Relaxed structures: I4/mmm XeF2(101) on P4/nmm Ba2OTe(001)

8 cells of XeF2(101) on 5 of Ba2OTe(001), with [12-1] along [120]; the film is strained by −2.1% and −3.1% in the plane and +2.3% along its normal. The learned potential PET-MAD placed the film on the substrate, for up to three pairs of terminations. DFT then relaxed up to 6 Å on each side of the interface, with the rest of the substrate held and the rest of the film rigid, and the same atoms of each slab alone.

The interface (40 Ba, 96 F, 20 O, 20 Te and 48 Xe atoms), relaxed in r2SCAN+rVV10:
224
Lattice="5.0417 10.0835 0 -10.0835 5.0417 0 0 0 53.76" pbc="T T F"
Ba -5.038 2.524 7.089
Ba 0.003 2.524 7.089
Ba -5.038 7.565 7.089
Ba 0.003 7.565 7.089
Ba -5.038 12.607 7.089
Te -7.561 5.045 7.41
Te -2.519 5.045 7.41
Te 2.523 5.045 7.41
Te -2.519 10.087 7.41
Te 2.523 10.087 7.41
O -5.037 2.526 9.469
O 0.005 2.526 9.469
O -5.037 7.567 9.469
O 0.005 7.567 9.469
O -5.037 12.609 9.469
Ba -2.528 2.521 10.37
Ba -5.048 5.042 10.375
Ba -0.006 5.042 10.375
Ba -7.57 7.563 10.37
Ba -2.528 7.563 10.37
Ba 2.514 7.563 10.37
Ba -5.048 10.083 10.375
Ba -0.006 10.083 10.375
Ba 5.036 10.083 10.375
Ba -2.528 12.605 10.37
O -7.563 5.042 11.251
O -2.521 5.042 11.251
O 2.521 5.042 11.251
O -2.521 10.084 11.251
O 2.521 10.084 11.251
Te -5.042 2.521 13.336
Te 0 2.521 13.336
Te -5.042 7.563 13.336
Te 0 7.563 13.336
Te -5.042 12.604 13.336
Ba -7.563 5.042 13.69
Ba -2.521 5.042 13.69
Ba 2.521 5.042 13.69
Ba -2.521 10.084 13.69
Ba 2.521 10.084 13.69
Ba -5.042 2.521 17.004
Ba 0 2.521 17.004
Ba -5.042 7.563 17.004
Ba 0 7.563 17.004
Ba -5.042 12.604 17.004
Te -7.563 5.042 17.358
Te -2.521 5.042 17.358
Te 2.521 5.042 17.358
Te -2.521 10.084 17.358
Te 2.521 10.084 17.358
O -5.042 2.521 19.443
O 0 2.521 19.443
O -5.042 7.563 19.443
O 0 7.563 19.443
O -5.042 12.604 19.443
Ba -7.565 7.445 20.191
Ba -2.509 2.499 20.327
Ba -4.966 4.965 20.29
Ba -0.026 5.072 20.314
Ba -2.422 7.573 20.308
Ba -4.95 10.202 20.333
Ba -5.019 15.102 20.328
Ba -2.484 12.662 20.398
Ba 2.464 7.717 20.463
Ba -0.045 10.149 20.468
O -7.553 5.049 21.158
O -2.43 5.006 21.225
O -2.606 10.06 21.224
O 2.592 10.13 21.255
O 2.026 4.488 21.858
Te -5 7.426 22.681
Te 0.857 3.17 22.998
Te -4.979 12.702 23.034
Te -4.968 2.606 23.183
Te 0.09 7.641 23.167
Ba -7.678 5.138 23.669
Ba -2.44 5.108 23.674
Ba 2.663 10.207 23.81
Ba -2.502 10.114 23.856
F -0.041 1.031 24.182
Ba -7.05 10.356 24.254
F -5.061 6.431 24.458
F -4.728 9.779 24.932
F -2.237 3.208 25.711
F -6.858 4.233 26.052
F 0.998 5.99 26.099
F -0.864 10.089 26.133
F 3.701 9.409 26.236
Xe -2.634 7.331 26.705
Xe -7.059 7.757 26.787
Xe -0.79 3.699 27.147
Xe -5.179 4.386 27.219
Xe 0.812 10.546 27.244
Xe -4.722 14.918 27.343
Xe 2.268 6.828 27.49
F -5.205 10.004 27.654
Xe -3.532 11.084 27.677
F -1.851 12.181 27.878
F 2.53 11.283 28.078
F -0.161 8.254 28.169
F -3.542 4.601 28.342
F 0.638 4.224 28.434
F -8.137 5.257 28.412
F -6.277 12.541 28.624
F 0.001 1.839 29.823
F -5.654 6.241 29.811
F -4.459 2.463 29.904
F -1.308 5.668 29.864
F 1.817 8.924 29.891
F -2.571 9.305 29.963
F -7.017 10.021 29.985
F -3.854 13.18 29.968
Xe 0.307 6.209 30.921
Xe -4.053 6.785 30.922
Xe -8.481 7.429 30.928
Xe -2.833 3.009 30.959
Xe -7.254 3.636 30.995
Xe 3.44 9.381 30.973
Xe -0.92 9.884 30.953
Xe -5.388 10.57 31.022
F -1.208 3.551 32.024
F -5.62 4.182 32.024
F 1.943 6.702 32.024
F -2.469 7.333 32.024
F -6.88 7.963 32.024
F 0.683 10.484 32.024
F -3.729 11.114 32.024
F -4.989 14.895 32.024
F -2.043 1.266 33.563
F 1.108 4.417 33.563
F -3.304 5.047 33.563
F -7.716 5.677 33.563
F -0.153 8.198 33.563
F -4.564 8.828 33.563
F -1.413 11.979 33.563
F -5.825 12.61 33.563
Xe -0.382 1.772 34.604
Xe -4.794 2.402 34.604
Xe -1.643 5.553 34.604
Xe -6.054 6.183 34.604
Xe 1.508 8.704 34.604
Xe -2.903 9.335 34.604
Xe -7.314 9.965 34.604
Xe -4.163 13.116 34.604
F -3.137 2.908 35.654
F 0.014 6.059 35.654
F -4.398 6.69 35.654
F -8.809 7.32 35.654
F 3.165 9.21 35.654
F -1.247 9.841 35.654
F -5.658 10.471 35.654
F -2.507 13.622 35.654
F -0.822 3.774 37.193
F -5.233 4.404 37.193
F -9.645 5.034 37.193
F 2.329 6.925 37.193
F -2.082 7.555 37.193
F -6.494 8.185 37.193
F 1.069 10.706 37.193
F -3.342 11.336 37.193
Xe 0.84 4.28 38.234
Xe -3.572 4.91 38.234
Xe -7.983 5.54 38.234
Xe -0.421 8.061 38.234
Xe -4.832 8.691 38.234
Xe 2.73 11.212 38.234
Xe -1.681 11.843 38.234
Xe -6.093 12.473 38.234
F -0.655 1.635 39.284
F -1.915 5.416 39.284
F -6.327 6.047 39.284
F 1.236 8.567 39.284
F -3.176 9.198 39.284
F -7.587 9.828 39.284
F -0.025 12.349 39.284
F -4.436 12.979 39.284
F -2.751 3.131 40.823
F -7.162 3.761 40.823
F 0.4 6.282 40.823
F -4.011 6.912 40.823
F -8.423 7.542 40.823
F 3.551 9.433 40.823
F -0.86 10.063 40.823
F -5.272 10.693 40.823
Xe -1.127 3.657 41.912
Xe -5.538 4.287 41.912
Xe 2.024 6.808 41.912
Xe -2.387 7.438 41.912
Xe -6.799 8.068 41.912
Xe 0.764 10.589 41.912
Xe -3.648 11.22 41.912
Xe -4.908 15.001 41.912
F 0.495 4.184 43.014
F -3.916 4.814 43.014
F -8.328 5.444 43.014
F 3.646 7.335 43.014
F -0.765 7.965 43.014
F -5.177 8.595 43.014
F 2.386 11.116 43.014
F -2.026 11.746 43.014
F -0.393 1.788 44.54
F -4.804 2.418 44.54
F -1.653 5.569 44.54
F -6.065 6.2 44.54
F 1.498 8.721 44.54
F -2.914 9.351 44.54
F -7.325 9.981 44.54
F -4.174 13.132 44.54
Xe -3.17 2.955 45.62
Xe -0.019 6.106 45.62
Xe -4.43 6.736 45.62
Xe -8.842 7.367 45.62
Xe 3.132 9.257 45.62
Xe -1.279 9.887 45.62
Xe -5.691 10.518 45.62
Xe -2.54 13.669 45.62
F -1.559 3.486 46.723
F -5.971 4.117 46.723
F 1.592 6.638 46.723
F -2.82 7.268 46.723
F -7.231 7.898 46.723
F 4.743 9.789 46.723
F 0.331 10.419 46.723
F -4.08 11.049 46.723

The strained slab of I4/mmm XeF2(101) alone (96 F and 48 Xe atoms), relaxed in r2SCAN+rVV10:
144
Lattice="5.0417 10.0835 0 -10.0835 5.0417 0 0 0 33.6" pbc="T T F"
F -2.442 3.323 6.604
F -6.83 3.95 6.618
F 0.733 6.487 6.614
F -3.675 7.112 6.615
F -8.097 7.746 6.617
F 3.863 9.623 6.601
F -0.525 10.269 6.619
F -4.933 10.9 6.621
Xe -9.645 5.121 7.649
Xe -0.825 3.862 7.651
Xe -5.207 4.486 7.66
Xe 2.35 7.031 7.662
Xe -2.053 7.65 7.66
Xe -6.478 8.286 7.664
Xe 1.098 10.809 7.661
Xe -3.311 11.445 7.665
F -2.313 1.269 8.713
F 0.811 4.406 8.699
F -3.577 5.035 8.712
F -8.011 5.665 8.697
F -0.422 8.196 8.709
F -4.844 8.832 8.711
F -1.678 11.987 8.713
F -6.097 12.612 8.71
F 0.035 2.052 10.259
F -4.385 2.682 10.269
F -1.227 5.832 10.258
F -5.636 6.466 10.252
F 1.928 8.977 10.252
F -2.492 9.612 10.262
F -6.895 10.241 10.261
F -3.749 13.396 10.256
Xe -2.76 3.212 11.33
Xe -7.169 3.84 11.325
Xe 0.394 6.36 11.327
Xe -4.016 6.991 11.325
Xe -8.429 7.625 11.327
Xe 3.547 9.507 11.324
Xe -0.867 10.14 11.326
Xe -5.277 10.777 11.33
F -1.136 3.739 12.396
F -5.548 4.369 12.396
F -9.959 5 12.396
F 2.015 6.89 12.396
F -2.397 7.52 12.396
F -6.808 8.151 12.396
F 0.754 10.671 12.396
F -3.657 11.302 12.396
F -1.972 1.453 13.935
F 1.179 4.604 13.935
F -3.232 5.235 13.935
F -7.644 5.865 13.935
F -0.081 8.386 13.935
F -4.493 9.016 13.935
F -1.341 12.167 13.935
F -5.753 12.797 13.935
Xe -0.31 1.96 14.976
Xe -4.722 2.59 14.976
Xe -1.571 5.741 14.976
Xe -5.982 6.371 14.976
Xe 1.58 8.892 14.976
Xe -2.831 9.522 14.976
Xe -7.243 10.152 14.976
Xe -4.092 13.303 14.976
F -3.065 3.096 16.026
F 0.086 6.247 16.026
F -4.326 6.877 16.026
F -8.737 7.508 16.026
F 3.237 9.398 16.026
F -1.175 10.028 16.026
F -5.586 10.659 16.026
F -2.435 13.81 16.026
F -0.75 3.961 17.566
F -5.161 4.592 17.566
F -9.573 5.222 17.566
F 2.401 7.112 17.566
F -2.01 7.743 17.566
F -6.422 8.373 17.566
F 1.141 10.894 17.566
F -3.271 11.524 17.566
Xe -2.24 1.317 18.607
Xe 0.912 4.468 18.607
Xe -3.5 5.098 18.607
Xe -7.912 5.728 18.607
Xe -0.349 8.249 18.607
Xe -4.76 8.879 18.607
Xe -1.609 12.03 18.607
Xe -6.021 12.661 18.607
F -0.583 1.823 19.656
F -1.843 5.604 19.656
F -6.255 6.234 19.656
F 1.308 8.755 19.656
F -3.104 9.385 19.656
F -7.515 10.016 19.656
F 0.047 12.536 19.656
F -4.364 13.167 19.656
F -2.679 3.318 21.195
F -7.09 3.949 21.195
F 0.472 6.469 21.195
F -3.939 7.1 21.195
F -8.351 7.73 21.195
F 3.623 9.621 21.195
F -0.788 10.251 21.195
F -5.2 10.881 21.195
Xe -1.055 3.845 22.285
Xe -5.467 4.475 22.285
Xe -9.878 5.105 22.285
Xe 2.096 6.996 22.285
Xe -2.316 7.626 22.285
Xe -6.727 8.256 22.285
Xe 0.836 10.777 22.285
Xe -3.576 11.407 22.285
F 0.567 4.372 23.387
F -3.845 5.002 23.387
F -8.256 5.632 23.387
F 3.718 7.523 23.387
F -0.693 8.153 23.387
F -5.105 8.783 23.387
F 2.458 11.304 23.387
F -1.954 11.934 23.387
F -0.321 1.976 24.912
F -4.732 2.606 24.912
F -1.581 5.757 24.912
F -5.993 6.387 24.912
F 1.57 8.908 24.912
F -2.842 9.539 24.912
F -7.253 10.169 24.912
F -4.102 13.32 24.912
Xe -3.098 3.143 25.992
Xe -7.51 3.773 25.992
Xe 0.053 6.294 25.992
Xe -4.358 6.924 25.992
Xe -8.77 7.554 25.992
Xe 3.204 9.445 25.992
Xe -1.207 10.075 25.992
Xe -5.619 10.705 25.992
F -1.487 3.674 27.095
F -5.899 4.304 27.095
F 1.664 6.825 27.095
F -2.748 7.455 27.095
F -7.159 8.086 27.095
F 4.815 9.976 27.095
F 0.403 10.607 27.095
F -4.008 11.237 27.095
